Relaxed surfaces of Sr3N2 (Ia-3)

Miller indices refer to the conventional cell with roughly a = 12.4 Å. A slab's termination, or an adsorbate's site, needn't be the most stable one. Unless it was free, the lattice is the bulk crystal's, which may come from another functional.

A (111) slab (48 N and 72 Sr atoms), relaxed in r2SCAN+rVV10:
120
Lattice="17.2642 0 0 8.6321 14.9512 0 0 0 24.9594" pbc="T T F"
Sr 6.64 3.685 7.74
Sr 10.753 3.907 7.74
Sr 8.504 7.359 7.74
Sr 8.926 0.105 8.097
Sr 4.26 7.169 8.097
Sr 12.71 7.677 8.097
Sr 17.528 7.557 8.183
Sr 15.045 10.944 8.183
Sr 19.22 11.401 8.183
Sr 19.543 3.968 8.281
Sr 10.929 10.994 8.281
Sr 21.32 14.94 8.281
N 15.097 8.377 8.743
N 19.725 8.886 8.743
N 16.97 12.639 8.743
N 8.632 4.984 8.78
N 6.98 1.506 8.911
N 12.47 5.292 8.911
N 6.446 8.153 8.911
N 10.835 1.688 9.091
N 4.677 4.724 9.091
N 17.467 5.14 9.065
N 10.385 8.539 9.091
N 12.982 12.206 9.065
N 21.343 12.557 9.065
Sr 16.826 2.4 9.433
Sr 24.037 13.372 9.433
Sr 10.93 14.13 9.433
N 14.658 0.91 9.458
N 2.091 1.802 9.458
N 9.147 12.239 9.458
Sr 14.998 5.881 9.614
Sr 21.936 10.048 9.614
Sr 14.858 13.973 9.614
Sr 4.636 2.191 9.957
Sr 13.049 2.92 9.957
Sr 8.211 9.841 9.957
Sr 8.714 2.705 10.248
Sr 6.618 6.052 10.248
Sr 10.564 6.194 10.248
Sr 19.208 8.718 11.229
Sr 15.21 8.909 11.229
Sr 17.375 12.276 11.229
Sr 17.667 5.119 11.57
Sr 12.864 12.043 11.57
Sr 21.262 12.741 11.57
Sr 11.026 0.879 11.782
Sr 3.88 4.963 11.782
Sr 10.99 9.11 11.782
Sr 14.958 0.857 11.897
Sr 1.895 1.569 11.897
Sr 9.043 12.525 11.897
N 15.461 6.409 12.113
N 21.248 10.185 12.113
N 15.084 13.309 12.113
N 16.767 2.699 12.168
N 23.807 13.171 12.168
N 11.218 14.032 12.168
N 4.316 2.492 12.48
N 12.948 2.492 12.48
N 8.632 9.967 12.48
N 17.264 9.967 12.48
N 9.129 2.285 12.791
N 6.046 5.903 12.791
N 19.444 6.626 12.846
N 10.721 6.764 12.791
N 13.28 9.75 12.846
N 19.068 13.526 12.846
Sr 6.737 3.415 13.063
Sr 10.939 4.127 13.063
Sr 8.221 7.41 13.063
Sr 4.752 0.021 13.177
Sr 14.87 4.105 13.177
Sr 6.274 10.825 13.177
Sr 13.267 7.194 13.39
Sr 21.665 7.892 13.39
Sr 16.861 14.816 13.39
Sr 17.154 7.659 13.73
Sr 19.318 11.026 13.73
Sr 15.32 11.217 13.73
Sr 17.182 2.278 14.711
Sr 23.964 13.741 14.711
Sr 10.646 13.883 14.711
Sr 12.847 2.064 15.002
Sr 3.996 2.793 15.002
Sr 9.053 10.094 15.002
Sr 19.67 5.962 15.346
Sr 12.592 9.887 15.346
Sr 19.53 14.054 15.346
Sr 9.07 2.583 15.527
N 6.541 3.181 15.501
N 11.239 4.074 15.501
Sr 6.334 5.804 15.527
Sr 10.492 6.563 15.527
N 8.117 7.696 15.501
N 3.955 0.26 15.868
N 15.061 3.296 15.868
N 13.185 7.378 15.894
N 21.546 7.729 15.894
N 6.88 11.396 15.868
N 17.061 14.795 15.894
N 18.916 3.478 16.048
N 10.818 11.782 16.048
N 22.058 14.643 16.048
N 0 0 16.18
N 17.558 7.296 16.217
N 14.803 11.049 16.217
N 19.431 11.558 16.217
Sr 6.354 1.016 16.679
Sr 13.208 4.995 16.679
Sr 6.335 8.941 16.679
Sr 15.309 8.534 16.777
Sr 19.484 8.991 16.777
Sr 17 12.378 16.777
Sr 16.971 4.878 16.863
Sr 21.818 12.258 16.863
Sr 13.004 12.766 16.863
Sr 15.143 1.076 17.219
Sr 1.993 1.299 17.219
Sr 8.761 12.576 17.219

A (110) slab (32 N and 48 Sr atoms), relaxed in r2SCAN+rVV10 with the first 40 atoms held:
80
Lattice="10.5721 0 0 -3.524 9.9675 0 0 0 32.488" pbc="T T F"
Sr 6.331 0.907 12.022
Sr 6.331 9.057 12.016
Sr 7.667 4.043 12.082
N 3.829 1.678 12.214
N 7.354 6.662 12.214
Sr 4.78 6.084 12.346
Sr 2.268 3.779 12.406
Sr -0.619 6.496 12.412
N 3.829 8.506 12.588
Sr 2.592 0.156 13.982
N 7.354 2.276 13.998
Sr -0.619 2.53 14.042
Sr 2.268 7.289 14.312
N 0 0 14.372
Sr 4.78 2.679 14.432
N 3.524 4.984 14.372
Sr 7.667 7.438 14.702
N -0.305 7.692 14.746
Sr 4.457 9.812 14.762
N 3.219 1.462 16.156
Sr 7.667 3.471 16.332
Sr 4.78 6.188 16.338
Sr 2.268 3.883 16.398
N -0.305 3.306 16.53
N 3.219 8.29 16.53
Sr 0.717 0.91 16.728
Sr -0.619 5.925 16.662
Sr 0.717 9.061 16.722
N 7.354 6.014 16.904
N 3.829 4.768 18.314
Sr 4.241 9.964 18.298
Sr 4.457 2.232 18.358
Sr -2.592 7.891 18.628
N 7.048 2.492 18.688
Sr 2.592 7.06 18.748
N 0 7.476 18.688
Sr -0.932 2.752 19.018
N 10.267 0.216 19.062
Sr 6.331 4.987 19.078
N 3.219 8.938 20.472
Sr 1.412 1.393 7.64
Sr 8.178 3.637 7.764
Sr 0.495 8.335 7.795
Sr 5.531 9.125 7.918
Sr 6.09 0.85 7.969
Sr 3.846 5.98 8.014
N 3.141 8.327 8.172
N -0.173 3.095 8.31
N 3.729 0.804 8.49
N -3.316 9.628 9.624
Sr 0.683 4.935 9.673
N 7.066 2.398 9.801
Sr 7.956 7.164 9.759
Sr 4.458 2.913 9.94
N -0.104 7.453 10.036
Sr 9.65 1.96 10.278
N 3.223 5.232 10.322
Sr 2.496 7.764 10.519
Sr -0.821 9.941 10.533
N -0.312 3.971 11.922
Sr 2.807 4.157 20.578
N 7.277 6.677 20.677
Sr 0.623 9.068 20.672
Sr -0.842 5.955 20.832
N 3.767 1.751 20.878
Sr 5.786 8.697 20.936
Sr 6.441 1.598 20.954
Sr 1.244 1.208 21.209
N 0.22 3.536 21.501
N 0.505 7.253 22.582
N 3.608 5.219 22.707
Sr 6.271 5.658 22.75
Sr 2.964 7.664 22.69
N 6.777 3.228 22.757
N -3.319 9.497 22.996
Sr 9.019 2.774 23.203
Sr 4.424 2.836 23.251
N 6.906 8.37 23.288
Sr 1.248 4.984 23.437
Sr -1.149 8.184 23.977

A (332) slab (64 N and 96 Sr atoms), relaxed in r2SCAN+rVV10 with the first 52 atoms held:
160
Lattice="17.2642 0 0 0 20.2441 0 0 0 26.5862" pbc="T T F"
Sr 2.356 17.383 11.393
N 10.416 1.681 11.628
N 12.574 18.563 11.602
Sr 4.706 3.189 11.779
Sr 9.022 13.487 11.863
N 0 18.404 11.94
N 8.632 18.404 11.94
Sr 8.242 3.076 12.018
Sr 12.558 13.375 12.101
N 6.848 14.882 12.253
N 4.69 18.244 12.279
Sr 14.908 19.425 12.488
Sr 2.35 9.356 12.812
Sr 10.592 9.97 12.803
N 2.158 15.202 12.817
N 10.79 15.202 12.817
Sr 0.06 5.732 12.905
Sr 6.342 9.407 12.902
N 8.258 11.202 12.903
N 14.732 14.563 12.929
Sr 16.934 16.02 12.99
Sr 10.658 19.706 12.985
Sr 6.666 19.808 12.967
Sr 3.986 6.228 13.146
N 4.316 11.042 13.242
N 12.948 11.042 13.242
Sr 13.008 16.521 13.22
Sr 12.888 5.563 13.263
Sr 4.646 15.856 13.338
Sr 1.966 2.276 13.516
Sr 15.238 2.378 13.498
Sr 8.962 6.064 13.493
N 11.164 7.521 13.554
N 0.374 10.883 13.58
Sr 2.29 12.677 13.581
Sr 8.572 16.353 13.578
N 6.474 6.883 13.667
N 15.106 6.883 13.667
Sr 15.304 12.114 13.681
Sr 6.282 12.728 13.672
Sr 10.988 2.66 13.996
N 3.942 3.84 14.205
N 1.784 7.202 14.231
Sr 13.338 8.71 14.382
N 0 3.681 14.543
N 8.632 3.681 14.543
Sr 0.39 19.008 14.465
Sr 16.874 8.597 14.621
Sr 3.926 18.896 14.704
N 15.48 0.16 14.855
N 13.322 3.521 14.881
Sr 6.276 4.702 15.091
Sr 17.219 14.802 7.753
Sr 13.069 14.511 7.997
Sr 4.056 15.367 8.12
Sr 8.92 15.013 8.192
Sr 15.295 11.227 8.336
Sr 2.099 11.492 8.303
N 6.458 15.71 8.739
N 15.141 15.905 8.779
N 11.321 15.973 8.765
Sr 10.955 11.676 8.886
N 17.24 12.686 9.143
N 1.598 16.132 9.134
N 3.782 13.048 9.209
Sr 13.215 17.517 9.222
Sr 0.308 7.831 9.311
Sr 4.045 7.787 9.538
N 8.811 12.82 9.451
Sr 16.88 17.578 9.46
N 13.422 12.491 9.558
N 15.622 9.301 9.877
Sr 6.305 13.646 9.907
Sr 15.047 3.881 10.086
Sr 1.998 4.303 10.067
N 2.184 9.568 10.071
Sr 10.922 3.947 10.226
Sr 8.245 10.358 10.231
Sr 8.59 0.18 10.343
N 16.968 5.586 10.381
N 10.787 9.736 10.371
N 6.01 8.934 10.509
Sr 1.936 14.095 10.503
Sr 15.329 14.067 10.451
Sr 4.303 0.141 10.622
Sr 12.697 0.782 10.669
N 4.114 5.564 10.726
Sr 4.375 10.952 10.651
Sr 0.266 0.673 10.843
N 12.98 5.244 10.761
Sr 10.924 7.195 10.799
Sr 13.316 10.239 10.826
Sr 6.589 17.039 10.821
Sr 6.742 6.49 10.928
Sr 10.52 16.883 10.947
Sr 14.863 7.085 11.02
Sr 0.021 10.76 11.004
N 15.104 1.448 11.129
N 2.487 1.923 11.07
N 9.125 5.352 11.138
N 6.479 1.275 11.227
N 16.766 16.747 15.341
Sr 11.049 14.89 15.433
N 2.17 0.481 15.511
Sr 8.604 11.242 15.47
N 10.75 0.379 15.619
Sr 8.306 1.229 15.618
Sr 2.026 4.96 15.639
Sr 15.357 5.139 15.566
Sr 1.877 15.574 15.559
Sr 12.62 11.774 15.7
Sr 14.976 14.899 15.702
N 12.925 16.756 15.699
N 6.106 19.991 15.708
Sr 4.364 1.836 15.772
Sr 4.244 11.081 15.818
N 4.456 16.44 15.753
Sr 13.28 1.124 15.97
N 2.601 13.097 15.984
Sr 17.145 1.743 16.136
Sr 6.685 7.873 16.056
Sr 10.6 7.962 16.054
N 15.136 12.299 16.128
N 8.955 16.335 16.076
Sr 14.939 18.192 16.246
Sr 0.398 11.678 16.258
Sr 6.653 17.547 16.332
N 6.45 12.458 16.423
Sr 10.863 18.081 16.363
Sr 2.299 8.274 16.602
N 10.308 12.639 16.62
Sr 9.045 4.357 16.992
N 12.581 9.455 16.963
Sr 4.563 14.225 16.963
N 17.085 9.112 17.066
Sr 12.595 4.333 17.234
Sr 8.372 14.13 17.207
N 4.823 9.002 17.259
N 8.629 9.293 17.319
N 6.875 5.757 17.611
Sr 14.975 10.349 17.641
N 10.759 6.194 17.757
N 2.238 6.105 17.936
N 8.126 2.099 17.964
N 14.805 5.55 18.026
Sr 2.225 0.59 18.083
Sr 6.224 0.451 18.18
Sr 10.65 1.223 18.238
N 12.961 2.132 18.185
Sr 6.548 10.55 18.172
Sr 10.628 10.709 18.153
N 4.329 2.132 18.282
N 0.456 2.362 18.439
Sr 17.016 6.912 18.357
Sr 12.965 7.287 18.428
Sr 4.579 6.897 18.519
Sr 8.729 7.179 18.779
Sr 6.339 3.604 18.879
Sr 15.288 3.152 18.987
Sr 2.312 3.798 19.019

A (211) slab (48 N and 72 Sr atoms), relaxed in r2SCAN+rVV10 with the first 48 atoms held:
120
Lattice="10.5721 0 0 0 17.2642 0 0 0 30.3512" pbc="T T F"
N 0.305 0.374 12.468
Sr 7.981 12.558 12.528
N 0 4.316 12.684
Sr 7.765 9.022 12.68
N 0 12.948 12.684
Sr 2.807 16.874 12.687
Sr 2.592 13.338 12.84
N 10.267 8.258 12.9
Sr 6.429 2.026 13.625
Sr 0.717 10.592 13.594
Sr 6.331 15.298 13.59
N 3.829 1.784 13.714
Sr 1.256 6.342 13.784
Sr 1.256 2.35 13.888
N 3.219 11.164 14.146
Sr 6.429 6.276 14.196
N 3.829 6.474 14.362
N 3.829 15.106 14.362
Sr 9.64 17.204 14.76
Sr 4.457 8.962 14.916
Sr 9.316 4.376 14.989
N 7.354 13.322 14.96
Sr 4.143 3.986 15.138
N 7.048 0 15.176
N 7.048 8.632 15.176
Sr 9.953 13.278 15.214
N 6.743 3.942 15.392
Sr 9.64 8.302 15.435
Sr 4.78 12.888 15.363
Sr 4.457 0.06 15.591
N 10.267 2.158 15.99
N 10.267 10.79 15.99
N 0.305 6.1 16.206
Sr 7.667 10.988 16.155
Sr 2.268 14.914 16.463
Sr 2.268 10.922 16.567
N 10.267 15.48 16.638
Sr 7.667 15.238 16.726
Sr 7.765 1.966 16.761
Sr 2.807 6.672 16.757
Sr 0.932 3.926 17.512
N 3.829 9.006 17.451
Sr 0.717 0.39 17.664
N 3.524 4.316 17.667
Sr 6.331 8.242 17.671
N 3.524 12.948 17.667
Sr 6.116 4.706 17.823
N 3.219 16.89 17.883
Sr 10.198 8.481 7.698
Sr 10.083 4.866 7.754
Sr 9.204 15.211 8.263
Sr 8.038 1.954 8.56
Sr 3.015 6.587 8.647
Sr 2.796 10.651 8.657
N 0.234 10.383 9.038
N 0.491 6.617 9.172
Sr 3.042 15.115 9.152
N 10.105 3.075 9.254
Sr 8.505 11.43 9.297
N 8.756 17.196 9.375
N 0.705 15.153 9.479
Sr 0.674 0.463 9.702
Sr 6.117 8.564 9.738
Sr 5.655 12.979 10.009
N 3.582 8.665 10.095
Sr 6.284 4.673 10.21
N 3.815 4.861 10.212
Sr 0.738 12.737 10.236
N 7.998 13.868 10.264
N 3.26 12.451 10.384
N 3.863 17.023 10.415
Sr 6.446 16.954 10.412
Sr 1.326 4.285 10.535
Sr 0.994 8.661 10.717
N 6.746 10.75 10.937
Sr 4.174 2.224 11.043
N 6.713 2.29 10.968
N 7.312 14.571 11.202
Sr 9.293 6.217 11.391
Sr 9.251 2.27 11.545
Sr 9.836 15.46 11.548
N 6.756 6.884 11.603
Sr 4.161 6.688 11.833
Sr 4.251 10.573 11.795
Sr 9.934 10.608 18.517
Sr 9.782 6.664 18.568
Sr 4.361 1.838 18.737
N 7.35 10.393 18.709
Sr 4.901 15.034 18.819
N 6.862 2.65 19.04
Sr 4.855 11.076 18.968
Sr 9.96 15.032 19.303
N 7.446 15.095 19.355
N 7.239 6.532 19.518
Sr 2.487 8.663 19.687
Sr 7.725 0.414 19.944
Sr 2.234 12.89 19.883
N 10.459 0.204 20.017
N 0.164 4.762 19.977
Sr 7.702 12.653 20.047
Sr 2.768 4.609 20.112
N 10.318 12.452 20.122
N 10.455 8.612 20.242
Sr 8.26 4.238 20.335
Sr 2.737 16.951 20.523
Sr 7.964 8.785 20.61
N 5.156 13.172 20.633
N 2.91 2.206 20.823
N 5.31 17.222 20.985
N 4.205 13.978 21.106
Sr 0.523 2.243 21.188
Sr 5.511 6.34 21.321
N 2.908 10.629 21.332
N 3.111 6.924 21.387
Sr 0.551 6.591 21.682
Sr 0.405 10.743 21.758
Sr 6.3 15.32 21.777
Sr 4.929 1.981 22.071
Sr 4.34 12.035 22.648
Sr 3.415 8.708 22.918
